Relaxed surfaces of Na2HgSiSe4 (I-42m)

Miller indices refer to the conventional cell with roughly a = 7.6 Å, c = 6.7 Å. A slab's termination, or an adsorbate's site, needn't be the most stable one. Unless it was free, the lattice is the bulk crystal's, which may come from another functional.

A (100) slab (3 Hg, 6 Na, 12 Se and 3 Si atoms), relaxed in r2SCAN+rVV10:
24
Lattice="6.7289 0 0 0 7.4852 0 0 0 24.9085" pbc="T T F"
Se 2.054 1.41 7.337
Se 4.675 6.075 7.337
Hg 0 0 7.962
Si 3.364 0 8.634
Na 0 3.743 8.91
Na 3.364 3.743 9.123
Se 4.815 1.279 9.845
Se 1.914 6.207 9.845
Se 1.376 2.409 11.187
Se 5.353 5.076 11.187
Na 0 0 12.454
Na 3.364 0 12.454
Si 0 3.743 12.454
Hg 3.364 3.743 12.454
Se 5.353 2.409 13.722
Se 1.376 5.076 13.722
Se 1.914 1.279 15.064
Se 4.815 6.207 15.064
Na 3.364 3.743 15.786
Na 0 3.743 15.998
Si 3.364 0 16.275
Hg 0 0 16.947
Se 4.675 1.41 17.571
Se 2.054 6.075 17.571

A (110) slab (6 Hg, 12 Na, 24 Se and 6 Si atoms), relaxed in r2SCAN+rVV10 with the first 24 atoms held:
48
Lattice="6.7289 0 0 0 10.5857 0 0 0 30.6985" pbc="T T F"
Se 1.373 0 11.897
Se 4.737 5.293 11.897
Na 0 2.646 12.703
Na 3.364 2.646 12.703
Na 0 7.939 12.703
Na 3.364 7.939 12.703
Se 4.737 0 13.508
Se 1.373 5.293 13.508
Hg 0 0 15.349
Si 3.364 0 15.349
Se 1.992 1.841 15.349
Se 5.356 3.452 15.349
Si 0 5.293 15.349
Hg 3.364 5.293 15.349
Se 5.356 7.134 15.349
Se 1.992 8.745 15.349
Se 4.737 0 17.19
Se 1.373 5.293 17.19
Na 0 2.646 17.996
Na 3.364 2.646 17.996
Na 0 7.939 17.996
Na 3.364 7.939 17.996
Se 1.373 0 18.801
Se 4.737 5.293 18.801
Na 6.719 2.828 8.045
Na 6.719 7.757 8.045
Se 1.102 0 8.193
Se 4.981 5.293 8.171
Hg 3.216 0 9.802
Si 3.512 5.293 9.915
Se 2.102 3.474 9.972
Se 2.102 7.112 9.972
Si 6.613 0 10.165
Se 5.215 1.804 10.197
Se 5.215 8.782 10.197
Hg 0.154 5.293 10.386
Hg 0.154 5.293 20.312
Si 6.613 0 20.533
Se 5.215 1.804 20.501
Se 5.215 8.782 20.501
Se 2.102 3.474 20.727
Se 2.102 7.112 20.727
Si 3.512 5.293 20.783
Hg 3.216 0 20.896
Se 1.102 0 22.505
Se 4.981 5.293 22.527
Na 6.719 2.828 22.653
Na 6.719 7.757 22.653

A (310) slab (5 Hg, 10 Na, 20 Se and 5 Si atoms), relaxed in r2SCAN+rVV10 with the first 14 atoms held:
40
Lattice="6.7289 0 0 -3.3645 11.8352 0 0 0 27.5811" pbc="T T F"
Se 1.992 5.557 12.144
Se 1.373 1.646 12.247
Na 0 8.285 12.607
Na 3.364 8.285 12.607
Se 4.737 3.088 12.967
Se 1.992 11.012 13.07
Hg 0 4.734 13.791
Si 3.364 4.734 13.791
Se -1.373 10.291 14.511
Se 4.737 6.381 14.614
Na 0 1.184 14.974
Na 3.364 1.184 14.974
Se 1.373 7.822 15.334
Se 1.992 3.911 15.437
Se -1.413 6.763 6.602
Hg 3.312 5.551 7.494
Se 1.154 4.461 8.091
Si -0.142 6.376 8.531
Na 3.936 8.313 8.704
Se 1.123 8.156 9.024
Na 0.253 10.849 8.954
Se 5.414 1.081 9.662
Se -1.669 5.94 10.133
Na 3.301 3.391 10.502
Se -2.118 10.257 10.557
Na -0.067 3.654 10.738
Si 6.587 0.136 11.32
Hg -0.314 11.517 12.227
Si 0.007 9.384 16.101
Se 5.239 3.093 16.809
Na 0.017 5.741 16.95
Se 1.315 11.103 16.922
Hg 3.352 9.652 17.125
Se 1.162 0.83 17.837
Se -1.271 8.53 17.812
Si -0.137 2.639 18.569
Hg 3.331 1.183 18.991
Na 3.784 4.359 19.028
Se 0.95 4.408 19.358
Se 5.242 1.988 20.344
